Relaxed structures from a DFT study of the aqueous cleavage of the Si-N bond of Si(NHSiH3)2(OH)-NHSiH3 (a cluster model of silicon nitride) by water (helped by H2PO4⁻); 3 further explicit waters

They can include metastable forms and fragments. Learned potentials proposed many of the starting structures.

The reactants' complex (23 H, 3 N, 9 O, 1 P and 4 Si atoms, charge -1, singlet), relaxed in B3LYP-D4 in a continuum of water:
40
pbc="F F F"
O -0.927 -1.154 1.094
Si -1.41 0.351 0.636
N -1.809 1.236 2.05
Si -0.901 1.389 3.517
N -0.13 1.221 -0.144
Si 0.063 2.95 -0.004
N -2.736 0.205 -0.459
Si -3.422 1.466 -1.451
O -1.448 -1.402 -2.689
O 3.961 -1.589 1.214
P 2.564 -1.279 0.779
O 1.578 -1.772 1.945
O 2.405 0.317 0.762
O 2.099 -1.84 -0.547
O 5.704 -2.697 -0.564
O -0.365 -3.015 -0.686
O 1.051 -0.266 -2.475
H -0.82 -1.878 0.403
H -2.757 1.615 2.073
H 0.493 0.987 3.224
H -1.425 0.525 4.608
H -0.929 2.791 4.005
H 0.161 0.847 -1.058
H -1.213 3.691 -0.167
H 1.006 3.373 -1.067
H 0.628 3.3 1.321
H -3.421 -0.503 -0.179
H -4.467 0.855 -2.307
H -4.037 2.562 -0.658
H -2.352 2.049 -2.292
H -0.57 -0.953 -2.741
H -1.93 -0.898 -2.002
H 0.629 -1.545 1.762
H 1.499 0.627 0.485
H 5.049 -2.3 0.064
H 5.163 -3.047 -1.287
H 0.57 -2.69 -0.688
H -0.766 -2.609 -1.489
H 1.521 -0.835 -1.81
H 1.693 -0.084 -3.177

The products' complex (23 H, 3 N, 9 O, 1 P and 4 Si atoms, charge -1, singlet), relaxed in B3LYP-D4 in a continuum of water:
40
pbc="F F F"
O 0.484 1.54 -1.496
Si 1.437 0.623 -0.527
N 2.871 1.464 -0.105
Si 3.377 1.939 1.48
N 1.848 -0.849 -1.298
Si 3.28 -1.786 -1.082
N -1.048 2.186 1.824
Si -1.62 1.76 3.412
O -0.315 -3.649 -0.82
O -3.084 1.692 -0.237
P -3.019 0.474 -1.108
O -4.317 0.401 -2.064
O -1.835 0.366 -2.042
O -3.178 -0.86 -0.258
O -1.11 -1.757 1.011
O 0.661 0.317 0.897
O -0.611 -1.866 -2.85
H -0.406 1.151 -1.724
H 3.501 1.723 -0.865
H 3.621 0.775 2.371
H 4.644 2.7 1.338
H 2.374 2.803 2.156
H 1.141 -1.253 -1.921
H 3.611 -1.958 0.357
H 4.476 -1.177 -1.726
H 3.06 -3.121 -1.691
H -1.756 2.108 1.076
H -0.464 1.765 4.341
H -2.659 2.676 3.96
H -2.198 0.398 3.327
H -0.978 -4.352 -0.89
H -2.349 -1.172 0.25
H -5.15 0.608 -1.609
H -0.584 3.093 1.748
H -0.463 -3.071 -1.61
H -0.415 -1.054 0.982
H -0.783 -2.474 0.415
H 0.055 1.044 1.264
H -0.96 -2.135 -3.711
H -1.138 -1.067 -2.577

An intermediate (23 H, 3 N, 9 O, 1 P and 4 Si atoms, charge -1, singlet), relaxed in B3LYP-D4 in a continuum of water:
40
pbc="F F F"
O -0.817 0.119 1.638
Si -0.115 0.898 0.363
N -0.71 2.436 -0.145
Si -2.111 2.775 -1.104
N 1.312 0.184 -0.353
Si 2.673 0.98 -1.07
N 1.061 1.838 1.762
Si 0.215 2.209 3.308
O -0.353 -0.341 -3.287
O -0.324 -3.858 -0.519
P -1.32 -3.155 0.382
O -0.697 -2.512 1.623
O -2.293 -4.365 0.89
O -2.222 -2.152 -0.355
O 1.981 -1.9 1.667
O 1.077 -2.317 -2.161
O -1.259 0.074 -0.846
H -0.828 -0.883 1.644
H -0.255 3.273 0.215
H -2.26 4.255 -1.109
H -3.357 2.19 -0.549
H -1.991 2.33 -2.516
H 1.093 -0.65 -0.91
H 3.212 1.997 -0.134
H 2.351 1.675 -2.346
H 3.721 -0.03 -1.357
H 1.534 2.671 1.394
H -1.161 2.653 3.019
H 0.264 1.016 4.172
H 0.961 3.319 3.949
H -1.048 -0.668 -3.878
H 0.169 -1.141 -3.019
H 1.82 1.176 1.962
H -2.976 -4.062 1.51
H 1.044 -2.213 1.679
H 1.942 -1.148 1.04
H 0.558 -2.93 -1.563
H 1.745 -2.863 -2.598
H -0.948 -0.007 -1.798
H -1.688 -0.874 -0.602

An intermediate (23 H, 3 N, 9 O, 1 P and 4 Si atoms, charge -1, singlet), relaxed in B3LYP-D4 in a continuum of water:
40
pbc="F F F"
O 0.291 -1.607 -1.477
Si -0.753 -1.139 -0.263
N -0.116 -0.15 1.023
Si -0.818 0.034 2.579
N -2.276 -1.92 -0.001
Si -3.815 -1.234 -0.387
N 0.137 -2.818 0.747
Si 1.776 -2.46 1.359
O 2.219 2.765 2.399
O -1.221 2.696 -0.57
P 0.268 3.207 -0.833
O 0.314 4.671 -0.544
O 0.512 3.007 -2.407
O 1.232 2.304 -0.081
O 1.212 0.482 -3.084
O -1.479 0.2 -1.146
O 3.137 0.843 -1.246
H 0.499 -0.911 -2.137
H 0.347 0.703 0.679
H -1.101 -1.303 3.161
H -2.099 0.798 2.598
H 0.129 0.755 3.47
H -2.316 -2.825 0.461
H -4.041 -1.035 -1.842
H -4.837 -2.207 0.089
H -4.081 0.06 0.291
H -0.463 -3.115 1.525
H 2.527 -3.741 1.415
H 2.489 -1.54 0.457
H 1.663 -1.918 2.727
H 1.819 2.608 1.507
H 1.691 2.22 3.001
H 0.141 -3.604 0.089
H 0.708 2.071 -2.689
H 2.039 0.521 -2.531
H 1.504 0.349 -3.999
H -1.344 1.708 -0.775
H -1.6 0.081 -2.098
H 3.24 0.048 -0.703
H 2.464 1.398 -0.764

An intermediate (23 H, 3 N, 9 O, 1 P and 4 Si atoms, charge -1, singlet), relaxed in B3LYP-D4 in a continuum of water:
40
pbc="F F F"
O 1.417 0.079 -1.742
Si 0.659 0.415 -0.303
N 0.296 2.01 0.256
Si -1.256 2.769 0.188
N 0.582 -0.917 0.844
Si 0.449 -0.68 2.557
N 2.66 0.75 0.32
Si 3.646 1.642 -0.878
O -3.611 -0.431 1.841
O -0.985 0.253 -0.92
P -1.99 -0.873 -1.358
O -3.408 -0.366 -0.816
O -1.613 -2.18 -0.69
O -2.112 -0.912 -2.861
O 0.003 0.118 -4.084
O 2.948 -2.403 0.382
O -2.377 -2.851 1.775
H 0.872 0.098 -2.566
H 1.02 2.567 0.702
H -1.763 3.003 -1.188
H -2.308 2.055 0.952
H -1.082 4.105 0.824
H 3.056 -0.191 0.441
H 0.529 -1.992 3.245
H 1.573 0.173 3.014
H -0.816 -0.02 2.978
H 2.704 1.18 1.249
H 4.248 0.679 -1.819
H 4.728 2.34 -0.139
H 2.816 2.652 -1.563
H -3.183 -1.318 1.959
H -0.126 -1.587 0.512
H -3.486 -0.348 0.183
H -2.978 0.204 2.21
H -0.203 1.031 -4.333
H -0.841 -0.243 -3.69
H 2.971 -2.589 -0.568
H 2.068 -1.967 0.53
H -3.001 -3.59 1.724
H -2.108 -2.664 0.833

An intermediate (23 H, 3 N, 9 O, 1 P and 4 Si atoms, charge -1, singlet), relaxed in B3LYP-D4 in a continuum of water:
40
pbc="F F F"
O 0.9 0.374 1.736
Si 0.93 0.335 -0.076
N -0.718 1.03 -0.1
Si -1.247 2.161 1.122
N 1.142 -1.436 0.081
Si 2.223 -2.066 1.304
N 2.306 1.407 -0.167
Si 2.844 2.225 -1.584
O -0.716 -0.812 3.438
O -2.728 -1.699 2.136
P -2.525 -2.163 0.648
O -2.518 -0.876 -0.259
O -3.595 -3.098 0.234
O -1.094 -2.808 0.55
O 0.846 0.225 -1.863
O -0.856 1.088 -3.713
O -3.042 -0.518 -3.049
H 1.414 1.063 2.175
H -0.979 1.349 -1.035
H -1.828 1.48 2.299
H -2.319 2.982 0.498
H -0.18 3.086 1.58
H 1.283 -1.902 -0.817
H 2.753 -3.352 0.771
H 3.384 -1.187 1.587
H 1.531 -2.372 2.577
H 2.764 1.693 0.696
H 3.929 3.156 -1.161
H 3.423 1.331 -2.623
H 1.795 3.046 -2.246
H -0.221 -1.564 3.797
H -0.087 -0.364 2.794
H -1.773 -0.156 -0.118
H -1.904 -1.339 2.636
H -0.193 0.801 -3.024
H 1.524 -0.324 -2.28
H -0.275 -2.196 0.393
H -0.993 2.034 -3.551
H -2.904 -0.709 -2.101
H -2.292 0.073 -3.289

An intermediate (23 H, 3 N, 9 O, 1 P and 4 Si atoms, charge -1, singlet), relaxed in B3LYP-D4 in a continuum of water:
40
pbc="F F F"
O 2.171 -0.299 -0.396
Si 0.731 -1.213 -0.28
N 0.515 -0.14 1.458
Si 1.938 -0.02 2.527
N 0.717 -2.677 0.66
Si 1.082 -4.261 0.089
N -0.746 -0.504 -0.851
Si -1.525 -0.886 -2.335
O -0.054 2.721 -2.661
O -1.885 3.366 -0.881
P -1.755 2.736 0.577
O -0.306 2.648 0.984
O -2.523 3.834 1.473
O -2.57 1.481 0.694
O 1.79 2.415 -0.731
O 1.02 -2.127 -1.74
O -2.267 -0.531 2.494
H 2.783 -0.608 -1.079
H 0.245 0.829 1.204
H 2.72 1.17 2.137
H 2.752 -1.249 2.444
H 1.456 0.144 3.921
H 0.443 -2.638 1.639
H 0.135 -4.792 -0.927
H 2.454 -4.399 -0.467
H 0.997 -5.165 1.271
H -1.294 0.11 -0.247
H -1.89 -2.318 -2.502
H -2.79 -0.101 -2.376
H -0.735 -0.493 -3.536
H -1.205 3.062 -1.562
H -0.186 1.894 -3.15
H 1.067 2.564 -0.072
H -2.066 4.691 1.519
H 0.714 2.549 -2.049
H 1.994 1.456 -0.635
H 1.437 -1.664 -2.478
H -0.318 -0.491 1.959
H -2.643 -1.307 2.054
H -2.404 0.212 1.852
